Relaxed structures from a DFT study of these cases:
- a C vacancy with 3 N in place of 3 Si beside it near the interface of SiO2 on the polar faces of 4H-SiC
- a C vacancy near the interface of SiO2 on the polar faces of 4H-SiC

They can include metastable forms and reference structures, such as a clean host or a free molecule. Learned potentials proposed many of the starting structures, and made any amorphous part.

A periodic cell (C90H8N3O63Si117, charge -3), relaxed in r2SCAN:
281
Lattice="11.0972 0 0 -0.4268 11.089 0 -0.8096 0.6209 25.9901" pbc="T T T"
C 4.053 4.633 0.507
C 4.928 1.63 0.637
C 3.162 7.627 0.627
C 7.953 1.041 0.737
C 0.964 5.299 0.734
C 6.151 6.86 0.698
C 8.265 9.029 0.697
C 10.842 0.11 0.756
C 1.877 2.382 0.753
C 10.003 3.051 0.779
C 7.022 3.89 0.777
C 9.173 6.068 0.817
C 0.171 8.289 0.804
C 5.298 9.812 0.779
C 2.308 10.563 0.754
Si 3.617 2.894 1.237
Si 2.748 5.854 1.186
Si 5.728 5.13 1.309
Si 4.872 8.083 1.345
Si 7.025 10.32 1.288
Si 1.448 0.664 1.387
Si 6.589 2.173 1.358
Si 0.596 3.574 1.394
Si 8.726 4.317 1.397
Si -0.234 6.585 1.446
Si 7.842 7.324 1.364
Si 1.884 8.82 1.351
Si 9.971 9.502 1.388
Si 4.029 11.04 1.368
Si 9.627 1.362 1.502
C 2.744 5.846 3.127
C 6.588 2.148 3.232
C 3.612 2.896 3.152
C 5.72 5.112 3.196
C 7.864 7.32 3.24
C 4.873 8.069 3.219
C 1.894 8.806 3.228
C 7.025 10.309 3.197
C 4.027 11.03 3.235
C 1.457 0.665 3.257
C 9.594 1.383 3.33
C 0.605 3.606 3.261
C 8.725 4.356 3.26
C -0.234 6.573 3.291
C 9.987 9.523 3.264
Si 2.33 4.125 3.826
Si 4.443 6.34 3.844
Si 6.161 0.426 3.872
Si 3.176 1.172 3.864
Si 0.201 1.89 3.936
Si 8.294 2.63 3.903
Si 5.303 3.384 3.851
Si 10.431 4.843 3.905
Si 7.431 5.591 3.874
Si 1.486 7.075 3.865
Si 9.571 7.805 3.906
Si 6.579 8.574 3.859
Si 3.597 9.298 3.878
Si 0.611 10.024 3.897
Si 8.711 10.752 3.919
C 3.175 1.166 5.745
C 5.307 3.377 5.731
C 2.333 4.124 5.711
C 4.454 6.336 5.747
C 1.481 7.077 5.749
C 3.598 9.288 5.75
C 6.16 0.414 5.75
C 0.196 1.887 5.809
C 8.299 2.63 5.763
C 10.427 4.85 5.772
C 7.436 5.595 5.756
C 9.572 7.809 5.781
C 6.579 8.568 5.757
C 0.611 10.024 5.783
C 8.708 10.755 5.8
Si 1.493 0.66 6.432
Si 9.566 1.398 6.421
Si 6.571 2.139 6.393
Si 3.609 2.884 6.393
Si 0.636 3.632 6.386
Si 8.713 4.353 6.404
Si 5.729 5.088 6.394
Si 2.749 5.837 6.388
Si -0.226 6.578 6.388
Si 7.852 7.327 6.389
Si 4.871 8.068 6.405
Si 1.905 8.802 6.418
Si 10 9.534 6.425
Si 6.99 10.29 6.439
Si 4.023 11.028 6.406
C 6.572 2.131 8.226
C 3.595 2.896 8.231
C 0.634 3.64 8.245
C 1.498 0.665 8.322
C 9.561 1.394 8.294
C 8.715 4.353 8.285
C 5.73 5.083 8.28
C 2.741 5.845 8.264
C -0.227 6.59 8.257
C 7.843 7.339 8.259
C 4.876 8.073 8.303
C 1.904 8.808 8.313
C 9.995 9.548 8.303
C 6.978 10.306 8.348
C 4.021 11.024 8.251
Si 9.146 6.117 8.847
Si 1.931 2.427 8.915
Si 10.048 3.112 8.873
Si 6.976 3.782 8.902
Si 4.001 4.581 8.907
Si 1.045 5.348 8.92
Si 6.141 6.808 8.914
Si 3.176 7.55 8.94
Si 0.189 8.311 8.919
Si 8.264 9.068 8.923
Si -0.647 11.284 8.933
Si 7.816 0.978 8.979
Si 5.237 9.835 8.988
Si 2.398 10.538 8.972
Si 4.863 1.664 9.07
C 10.104 3.108 10.729
C 9.142 6.133 10.694
C 2.095 2.548 10.816
C 7.015 3.636 10.809
C 3.901 4.415 10.81
C 1.032 5.357 10.828
C 6.128 6.726 10.797
C 3.176 7.511 10.84
C 0.176 8.311 10.802
C 8.221 9.107 10.809
C -0.569 11.31 10.815
C 7.818 1.107 10.946
C 2.535 10.492 10.926
C 5.122 9.83 10.953
N 3.492 3.001 11.118
Si 8.754 4.338 11.128
Si 1.66 0.754 11.433
Si 5.694 4.907 11.408
Si -0.264 6.567 11.413
Si 7.836 7.293 11.401
Si 1.91 8.775 11.445
Si 10.008 9.581 11.399
Si 9.643 1.456 11.485
N 6.928 2.246 11.543
Si 0.673 3.627 11.484
Si 2.755 5.769 11.485
Si 4.873 8.002 11.49
Si 6.912 10.379 11.463
N 3.939 10.604 11.614
C 8.78 4.354 12.846
C 6.692 2.2 13.107
C 4.02 10.911 13.153
C 1.52 0.675 13.279
C 5.81 5.045 13.268
C -0.275 6.536 13.315
C 7.894 7.269 13.293
C 1.874 8.768 13.311
C 10.009 9.562 13.26
C 7.025 10.279 13.336
C 0.602 3.624 13.435
C 2.782 5.817 13.398
C 4.921 8.014 13.421
C 9.634 1.458 13.457
Si 6.157 0.464 13.744
Si 7.636 5.421 13.8
Si 9.597 7.812 13.836
Si 3.226 1.146 13.946
Si 8.385 2.882 13.87
Si 5.338 3.365 13.936
Si 10.233 4.79 13.878
Si 4.551 6.249 13.916
Si 1.435 7.043 13.923
Si 0.621 10.034 13.868
Si 8.735 10.796 13.919
Si 0.29 1.875 13.999
C 3.607 2.899 13.98
Si 6.652 8.522 13.962
Si 3.562 9.193 14.001
Si 2.298 4.13 14.137
C 8.751 4.424 15.16
O 5.985 0.63 15.382
H 1.265 7.154 15.371
O 3.062 0.632 15.55
O 9.539 7.952 15.474
O 0.57 10.143 15.53
O 5.829 3.622 15.566
O 4.805 6.106 15.552
O 6.995 8.575 15.608
O 3.348 8.888 15.64
O 8.724 10.543 15.562
O 0.559 1.64 15.669
O 1.805 4.57 15.71
Si 8.502 9.026 16.106
Si 1.588 0.433 16.179
H 8.712 4.465 16.246
Si 5.245 4.828 16.456
Si 6.179 0.809 16.966
H 10.461 1.743 17.067
Si 2.424 5.093 17.088
Si 3.106 8.207 17.088
O 7.459 1.759 17.245
O 2.525 6.703 17.156
O 3.894 4.417 17.279
O 4.888 1.517 17.674
O 6.244 5.296 17.654
O 8.817 8.987 17.678
O 6.007 10.433 17.658
O 4.558 8.172 17.788
O 1.252 11.456 17.803
O 10.033 1.562 17.919
O 2.101 9.05 18.059
Si 8.597 2.137 18.32
O 1.576 4.603 18.39
O 8.674 3.759 18.514
Si 5.61 9.118 18.524
O 8.947 6.478 18.667
Si 8.423 8.002 18.885
Si 1.513 10.29 18.909
O 6.816 8.13 18.961
Si 4.567 2.233 19.09
Si 5.859 5.064 19.229
O 3 2.573 19.303
O 5.473 3.509 19.416
Si 8.674 5.077 19.452
O 8.165 1.417 19.718
Si 1.909 3.691 19.68
H 4.801 5.948 19.715
O 0.107 10.004 19.659
O 4.968 9.627 19.909
O 7.207 5.268 20.117
O 2.557 10.636 20.129
O 5.003 1.178 20.23
O 0.534 2.998 20.198
O 9.076 8.57 20.242
O 9.779 4.863 20.613
Si 4.109 10.779 20.61
Si -0.989 9.68 20.795
O 2.451 4.608 20.939
Si 8.663 1.151 21.227
Si -0.534 3.602 21.269
O 9.254 10.972 21.275
O 9.507 2.465 21.686
O 1.05 6.681 21.763
O -0.236 9.014 22.069
O 7.349 0.929 22.171
Si 1.637 5.227 22.201
O 4.535 10.675 22.173
O 0.372 4.216 22.49
Si 0.192 7.63 22.762
Si 5.623 11.526 23.041
O 9.959 6.793 23.205
O 2.499 5.49 23.543
O 5.207 1.568 23.802
O 1.142 7.919 24.043
O 8.829 4.459 24.094
O 4.115 3.701 24.218
O 9.749 2.031 24.308
O 5.059 5.998 24.3
O 3.927 8.192 24.267
O 6.661 8.252 24.274
O 2.372 10.119 24.328
O 8.7 10.378 24.324
O 6.161 10.656 24.276
O -0.008 11.248 24.325
O 2.62 1.583 24.356
Si 9.58 5.877 24.481
Si 3.67 5.17 24.629
Si 4.075 2.203 24.75
Si 5.308 7.515 24.83
Si 2.434 8.567 24.779
Si 7.306 9.675 24.84
Si 1.49 11.325 24.91
Si 9.624 11.628 24.892
Si 8.787 3.122 25.051
O 7.432 2.145 25.319
O -0.102 5.675 25.286
O 8.532 6.763 25.351
H 0.981 3.014 25.648
H 6.244 4.498 25.673
H -0.664 8.864 25.699
H 4.461 10.444 25.677

A periodic cell (C90H8N3O63Si117, charge -2, net moment 1 μB), relaxed in r2SCAN:
281
Lattice="11.0972 0 0 -0.4268 11.089 0 -0.8096 0.6209 25.9901" pbc="T T T"
C 4.05 4.636 0.511
C 4.925 1.632 0.642
C 3.157 7.63 0.629
C 7.948 1.043 0.742
C 0.958 5.303 0.733
C 6.144 6.865 0.704
C 8.261 9.032 0.703
C 10.837 0.115 0.763
C 1.872 2.384 0.758
C 9.998 3.053 0.785
C 7.019 3.893 0.779
C 9.169 6.071 0.817
C 0.168 8.293 0.806
C 5.293 9.816 0.784
C 2.305 10.565 0.757
Si 3.614 2.896 1.239
Si 2.742 5.857 1.181
Si 5.726 5.132 1.307
Si 4.865 8.088 1.346
Si 7.02 10.323 1.287
Si 1.445 0.664 1.386
Si 6.585 2.177 1.358
Si 0.59 3.579 1.391
Si 8.722 4.321 1.398
Si -0.239 6.589 1.444
Si 7.839 7.326 1.364
Si 1.881 8.824 1.351
Si 9.969 9.505 1.389
Si 4.023 11.043 1.368
Si 9.619 1.367 1.505
C 2.739 5.852 3.125
C 6.583 2.153 3.236
C 3.607 2.901 3.156
C 5.717 5.117 3.198
C 7.86 7.325 3.243
C 4.867 8.075 3.224
C 1.891 8.812 3.232
C 7.021 10.315 3.2
C 4.023 11.036 3.239
C 1.453 0.67 3.259
C 9.589 1.389 3.335
C 0.599 3.61 3.26
C 8.72 4.361 3.263
C -0.237 6.577 3.292
C 9.984 9.527 3.267
Si 5.299 3.39 3.849
Si 2.323 4.133 3.819
Si 4.439 6.344 3.845
Si 6.157 0.433 3.877
Si 3.171 1.178 3.862
Si 0.197 1.895 3.938
Si 8.288 2.637 3.907
Si 10.427 4.848 3.904
Si 7.425 5.597 3.873
Si 1.482 7.08 3.863
Si 9.567 7.81 3.905
Si 6.577 8.578 3.862
Si 3.593 9.308 3.882
Si 0.606 10.03 3.897
Si 8.709 10.756 3.922
C 3.17 1.173 5.746
C 5.303 3.386 5.732
C 2.322 4.138 5.704
C 4.448 6.346 5.747
C 1.477 7.087 5.75
C 6.155 0.422 5.758
C 0.189 1.896 5.81
C 8.287 2.636 5.775
C 10.421 4.857 5.773
C 7.43 5.6 5.759
C 9.568 7.815 5.781
C 6.575 8.576 5.76
C 3.595 9.305 5.764
C 0.608 10.033 5.786
C 8.703 10.761 5.802
Si 1.484 0.669 6.431
Si 9.561 1.402 6.423
Si 6.565 2.143 6.4
Si 3.597 2.9 6.369
Si 0.628 3.639 6.383
Si 8.71 4.36 6.406
Si 5.723 5.099 6.393
Si 2.744 5.848 6.384
Si -0.23 6.584 6.388
Si 7.849 7.333 6.39
Si 4.869 8.076 6.408
Si 1.9 8.808 6.421
Si 9.996 9.54 6.426
Si 6.988 10.295 6.442
Si 4.023 11.039 6.415
C 6.556 2.13 8.248
C 3.583 2.909 8.205
C 0.629 3.644 8.241
C 1.494 0.668 8.321
C 9.559 1.397 8.295
C 8.713 4.355 8.286
C 5.728 5.089 8.279
C 2.738 5.851 8.261
C -0.228 6.591 8.257
C 7.844 7.342 8.258
C 4.875 8.077 8.304
C 1.903 8.811 8.314
C 9.995 9.548 8.302
C 6.978 10.308 8.349
C 4.022 11.042 8.276
Si 9.146 6.119 8.85
Si 1.923 2.432 8.901
Si 10.049 3.113 8.875
Si 6.978 3.79 8.908
Si 3.997 4.589 8.893
Si 1.044 5.351 8.919
Si 6.144 6.813 8.915
Si 3.176 7.551 8.941
Si 0.188 8.311 8.922
Si 8.266 9.068 8.926
Si -0.651 11.282 8.934
Si 7.821 0.975 8.981
Si 4.824 1.707 9.049
Si 5.242 9.832 8.991
Si 2.391 10.537 8.98
C 10.123 3.099 10.729
C 9.149 6.129 10.693
C 2.116 2.525 10.799
C 7.031 3.633 10.805
C 3.924 4.394 10.793
C 1.04 5.351 10.825
C 6.137 6.725 10.796
C 3.187 7.495 10.841
C 0.181 8.305 10.802
C 8.227 9.102 10.809
C -0.568 11.302 10.813
C 7.823 1.101 10.943
C 5.128 9.827 10.949
C 2.54 10.477 10.923
N 3.553 2.944 11.076
Si 8.77 4.333 11.129
Si 1.663 0.735 11.432
Si 5.714 4.904 11.407
Si -0.258 6.562 11.417
Si 7.844 7.289 11.405
Si 1.916 8.761 11.449
Si 10.013 9.573 11.403
Si 9.647 1.449 11.489
N 6.92 2.239 11.532
Si 0.693 3.622 11.483
Si 2.761 5.75 11.483
Si 4.881 7.999 11.493
Si 6.92 10.372 11.469
N 3.948 10.621 11.602
C 8.787 4.347 12.845
C 6.695 2.196 13.104
C 4.023 10.908 13.15
C 1.521 0.67 13.272
C 5.814 5.042 13.261
C -0.269 6.529 13.316
C 7.899 7.263 13.293
C 1.879 8.762 13.31
C 10.013 9.556 13.26
C 7.029 10.274 13.336
C 0.607 3.616 13.428
C 2.79 5.811 13.391
C 4.926 8.011 13.42
C 9.637 1.452 13.455
Si 6.16 0.46 13.748
Si 7.642 5.415 13.799
Si 9.603 7.806 13.841
Si 3.228 1.142 13.939
C 3.606 2.898 13.941
Si 8.388 2.875 13.869
Si 5.341 3.361 13.93
Si 10.238 4.782 13.878
Si 4.558 6.246 13.917
Si 1.443 7.036 13.923
Si 0.625 10.028 13.869
Si 8.739 10.789 13.923
Si 0.294 1.869 14.001
Si 6.659 8.517 13.967
Si 3.567 9.189 14.005
Si 2.301 4.126 14.135
C 8.749 4.413 15.158
O 5.986 0.628 15.381
H 1.276 7.143 15.371
O 3.066 0.64 15.542
O 4.814 6.101 15.547
O 9.545 7.947 15.475
O 0.58 10.143 15.526
O 5.821 3.615 15.555
O 7.002 8.57 15.607
O 3.353 8.888 15.638
O 8.731 10.537 15.562
O 0.565 1.637 15.664
O 1.808 4.567 15.702
Si 8.508 9.021 16.112
Si 1.595 0.432 16.181
H 8.708 4.451 16.243
Si 5.246 4.821 16.456
Si 6.183 0.804 16.97
H 10.464 1.738 17.08
Si 2.425 5.09 17.086
O 2.529 6.7 17.147
Si 3.109 8.205 17.091
O 7.464 1.756 17.24
O 3.892 4.409 17.268
O 6.248 5.284 17.649
O 4.892 1.513 17.674
O 8.824 8.983 17.681
O 6.012 10.427 17.653
O 4.561 8.17 17.787
O 1.259 11.454 17.801
O 10.032 1.547 17.927
O 2.1 9.048 18.054
Si 8.598 2.133 18.323
O 1.576 4.598 18.385
O 8.681 3.755 18.507
Si 5.616 9.114 18.526
O 8.952 6.472 18.662
Si 8.428 7.995 18.887
Si 1.514 10.286 18.909
O 6.821 8.124 18.958
Si 4.568 2.228 19.092
Si 5.863 5.059 19.227
O 3.001 2.569 19.299
O 5.472 3.506 19.416
Si 8.679 5.072 19.448
O 8.159 1.418 19.721
Si 1.91 3.686 19.677
H 4.806 5.948 19.706
O 0.107 10.005 19.657
O 4.974 9.625 19.91
O 7.211 5.262 20.112
O 2.56 10.629 20.128
O 5.003 1.174 20.233
O 0.536 2.993 20.197
O 9.082 8.562 20.245
O 9.781 4.857 20.611
Si 4.111 10.774 20.61
Si -0.989 9.678 20.793
O 2.449 4.607 20.936
Si 8.662 1.149 21.226
Si -0.533 3.597 21.267
O 9.249 10.968 21.275
O 9.509 2.46 21.689
O 1.051 6.681 21.765
O -0.234 9.018 22.071
O 7.35 0.928 22.177
Si 1.635 5.225 22.197
O 4.535 10.67 22.175
O 0.37 4.215 22.49
Si 0.191 7.631 22.758
Si 5.622 11.524 23.039
O 9.957 6.795 23.206
O 2.496 5.486 23.544
O 5.204 1.563 23.805
O 1.137 7.918 24.047
O 8.817 4.465 24.103
O 4.122 3.703 24.231
O 9.745 2.037 24.314
O 5.056 6.001 24.31
O 3.925 8.196 24.272
O 6.661 8.252 24.285
O 2.369 10.122 24.332
O 8.699 10.38 24.336
O 6.156 10.658 24.282
O -0.012 11.255 24.332
O 2.617 1.589 24.364
Si 9.577 5.881 24.479
Si 3.667 5.172 24.626
Si 4.076 2.202 24.749
Si 5.304 7.52 24.832
Si 2.429 8.569 24.775
Si 7.302 9.678 24.841
Si 1.487 11.329 24.909
Si 9.619 11.634 24.892
Si 8.781 3.126 25.053
O 7.428 2.144 25.327
O -0.107 5.672 25.289
O 8.533 6.77 25.355
H 0.978 3.016 25.653
H 6.239 4.501 25.675
H -0.665 8.87 25.701
H 4.457 10.447 25.681

A periodic cell (C90H8N3O63Si117, charge -1), relaxed in r2SCAN:
281
Lattice="11.0972 0 0 -0.4268 11.089 0 -0.8096 0.6209 25.9901" pbc="T T T"
C 4.038 4.649 0.513
C 4.915 1.644 0.649
C 3.146 7.646 0.635
C 0.946 5.318 0.734
C 6.13 6.881 0.714
C 8.248 9.048 0.713
C 10.823 0.132 0.772
C 7.934 1.057 0.752
C 1.859 2.399 0.761
C 9.982 3.067 0.791
C 7.005 3.906 0.79
C 9.157 6.085 0.824
C 0.158 8.31 0.815
C 5.281 9.831 0.794
C 2.294 10.581 0.764
Si 3.603 2.91 1.236
Si 2.73 5.873 1.176
Si 5.712 5.148 1.308
Si 7.007 10.339 1.293
Si 1.432 0.679 1.388
Si 6.571 2.19 1.364
Si 0.575 3.594 1.388
Si 8.709 4.334 1.403
Si -0.251 6.604 1.444
Si 7.826 7.341 1.367
Si 4.851 8.104 1.351
Si 1.872 8.84 1.355
Si 9.956 9.52 1.392
Si 4.012 11.058 1.373
Si 9.604 1.383 1.512
C 2.726 5.869 3.125
C 6.567 2.167 3.248
C 3.594 2.915 3.161
C 5.703 5.133 3.204
C 7.847 7.339 3.249
C 4.851 8.095 3.237
C 1.882 8.829 3.243
C 7.005 10.331 3.214
C 1.438 0.685 3.265
C 9.57 1.405 3.348
C 0.584 3.624 3.261
C 8.704 4.371 3.275
C -0.249 6.591 3.295
C 9.971 9.542 3.273
C 4.011 11.053 3.251
Si 5.286 3.407 3.847
Si 2.306 4.151 3.807
Si 4.425 6.362 3.843
Si 6.141 0.449 3.889
Si 3.156 1.192 3.86
Si 0.181 1.91 3.937
Si 8.265 2.649 3.92
Si 10.413 4.862 3.901
Si 7.413 5.613 3.873
Si 1.47 7.096 3.861
Si 9.555 7.823 3.905
Si 6.565 8.593 3.866
Si 3.582 9.332 3.895
Si 0.592 10.044 3.897
Si 8.695 10.769 3.927
C 5.287 3.404 5.736
C 2.301 4.16 5.694
C 4.436 6.367 5.749
C 6.137 0.441 5.786
C 3.153 1.19 5.751
C 0.17 1.908 5.812
C 8.255 2.645 5.808
C 10.406 4.869 5.774
C 7.42 5.614 5.762
C 1.467 7.103 5.751
C 9.559 7.826 5.784
C 6.565 8.591 5.768
C 3.585 9.339 5.799
C 0.595 10.044 5.789
C 8.69 10.771 5.81
Si 3.569 2.928 6.326
Si 1.461 0.678 6.424
Si 9.544 1.41 6.427
Si 6.53 2.159 6.427
Si 0.609 3.652 6.372
Si 8.698 4.375 6.408
Si 5.715 5.123 6.385
Si 2.732 5.868 6.375
Si -0.241 6.596 6.386
Si 7.842 7.346 6.39
Si 4.862 8.095 6.414
Si 1.885 8.822 6.424
Si 9.984 9.548 6.426
Si 4.007 11.075 6.442
Si 6.979 10.305 6.451
C 3.538 2.954 8.158
C 0.612 3.653 8.232
C 1.473 0.671 8.313
C 9.537 1.403 8.299
C 6.491 2.147 8.33
C 8.708 4.362 8.289
C 5.724 5.111 8.27
C 2.73 5.87 8.253
C -0.23 6.595 8.256
C 7.843 7.349 8.26
C 4.868 8.1 8.309
C 1.897 8.817 8.319
C 9.988 9.549 8.305
C 6.97 10.317 8.359
C 4.005 11.109 8.366
Si 1.89 2.434 8.867
Si 10.043 3.113 8.876
Si 6.984 3.826 8.917
Si 3.993 4.623 8.86
Si 1.042 5.354 8.915
Si 9.147 6.126 8.853
Si 6.146 6.832 8.916
Si 3.175 7.559 8.944
Si 0.183 8.311 8.926
Si 8.264 9.071 8.932
Si -0.669 11.28 8.935
Si 7.812 0.974 8.999
Si 4.715 1.818 9.02
Si 5.244 9.843 9.011
Si 2.357 10.531 8.994
C 2.186 2.454 10.746
C 10.168 3.076 10.728
C 3.995 4.329 10.74
C 9.168 6.116 10.694
C 7.072 3.635 10.801
C 1.066 5.325 10.818
C 6.155 6.721 10.794
C 3.209 7.453 10.841
C 0.195 8.285 10.805
C 8.239 9.089 10.814
C -0.565 11.282 10.811
C 7.834 1.09 10.944
N 3.711 2.792 10.914
C 2.543 10.437 10.925
C 5.14 9.815 10.953
Si 8.811 4.319 11.13
Si 1.67 0.691 11.426
Si 5.756 4.897 11.4
Si -0.237 6.54 11.422
Si 7.863 7.277 11.411
Si 10.024 9.553 11.409
Si 9.662 1.434 11.495
N 6.894 2.219 11.504
Si 0.754 3.594 11.475
Si 2.792 5.691 11.475
Si 4.896 7.984 11.5
Si 1.93 8.722 11.456
Si 6.937 10.354 11.483
N 3.969 10.661 11.573
C 8.81 4.326 12.842
C 6.702 2.18 13.096
C 4.034 10.894 13.145
C 5.833 5.027 13.249
C 1.532 0.65 13.26
C -0.25 6.505 13.317
C 7.917 7.244 13.296
C 1.896 8.737 13.31
C 10.029 9.536 13.262
C 7.044 10.258 13.343
C 0.632 3.59 13.414
C 2.815 5.784 13.375
C 4.942 7.995 13.421
C 9.65 1.433 13.455
Si 6.172 0.444 13.751
Si 7.662 5.395 13.796
Si 9.622 7.785 13.847
Si 3.24 1.124 13.923
C 3.618 2.88 13.869
Si 8.401 2.854 13.863
Si 5.355 3.345 13.914
Si 10.259 4.756 13.875
Si 4.578 6.228 13.914
Si 1.465 7.009 13.919
Si 0.641 10.008 13.869
Si 8.756 10.769 13.931
Si 0.309 1.848 13.999
Si 6.676 8.499 13.975
Si 3.581 9.171 14.009
Si 2.32 4.105 14.125
C 8.76 4.382 15.153
O 5.995 0.618 15.378
H 1.308 7.103 15.365
O 3.079 0.647 15.529
O 5.815 3.593 15.538
O 4.835 6.082 15.538
O 9.564 7.928 15.477
O 0.605 10.132 15.521
O 7.022 8.551 15.609
O 3.367 8.884 15.637
O 8.75 10.517 15.564
O 0.581 1.623 15.656
O 1.833 4.542 15.688
Si 8.527 9.003 16.121
Si 1.614 0.423 16.181
H 8.715 4.416 16.238
Si 5.259 4.801 16.453
Si 6.194 0.791 16.973
H 10.476 1.739 17.092
Si 2.437 5.074 17.081
O 2.545 6.685 17.126
Si 3.118 8.194 17.093
O 7.476 1.744 17.231
O 3.903 4.392 17.258
O 6.265 5.261 17.637
O 6.024 10.411 17.645
O 4.901 1.498 17.672
O 8.843 8.969 17.685
O 4.569 8.16 17.787
O 1.278 11.441 17.797
O 10.037 1.525 17.929
O 2.099 9.031 18.046
Si 8.605 2.121 18.322
O 1.584 4.584 18.373
O 8.695 3.745 18.492
Si 5.628 9.101 18.527
O 8.965 6.459 18.655
Si 8.441 7.98 18.892
Si 1.521 10.271 18.91
O 6.834 8.11 18.95
Si 4.576 2.215 19.092
Si 5.876 5.043 19.22
O 3.01 2.565 19.297
O 5.486 3.49 19.408
Si 8.692 5.059 19.441
O 8.158 1.415 19.72
Si 1.916 3.679 19.675
H 4.816 5.934 19.688
O 0.111 10.001 19.653
O 4.991 9.616 19.91
O 7.224 5.248 20.103
O 2.571 10.608 20.123
O 5.008 1.161 20.232
O 0.544 2.982 20.194
O 9.094 8.546 20.248
O 9.791 4.843 20.605
Si 4.12 10.76 20.61
Si -0.985 9.674 20.792
O 2.448 4.61 20.929
Si 8.661 1.143 21.226
Si -0.525 3.583 21.264
O 9.243 10.957 21.27
O 9.517 2.447 21.69
O 1.045 6.68 21.77
O -0.229 9.023 22.074
O 7.349 0.927 22.18
Si 1.632 5.222 22.193
O 4.539 10.66 22.177
O 0.373 4.206 22.488
Si 0.188 7.634 22.76
Si 5.617 11.526 23.037
O 9.95 6.805 23.209
O 2.493 5.482 23.542
O 5.19 1.565 23.798
O 8.798 4.479 24.111
O 1.131 7.921 24.054
O 4.136 3.715 24.246
O 9.725 2.051 24.322
O 5.049 6.017 24.32
O 3.916 8.214 24.28
O 6.653 8.265 24.298
O 2.354 10.137 24.338
O 8.692 10.389 24.348
O 6.148 10.674 24.295
O -0.024 11.276 24.342
O 2.607 1.608 24.375
Si 9.564 5.893 24.48
Si 3.662 5.182 24.625
Si 4.073 2.211 24.749
Si 5.294 7.536 24.837
Si 2.418 8.583 24.776
Si 7.293 9.693 24.848
Si 1.477 11.347 24.913
Si 9.605 11.649 24.898
Si 8.761 3.14 25.056
O 7.407 2.16 25.339
O -0.12 5.678 25.294
O 8.526 6.784 25.364
H 0.965 3.029 25.657
H 6.226 4.512 25.685
H -0.672 8.888 25.709
H 4.446 10.462 25.69
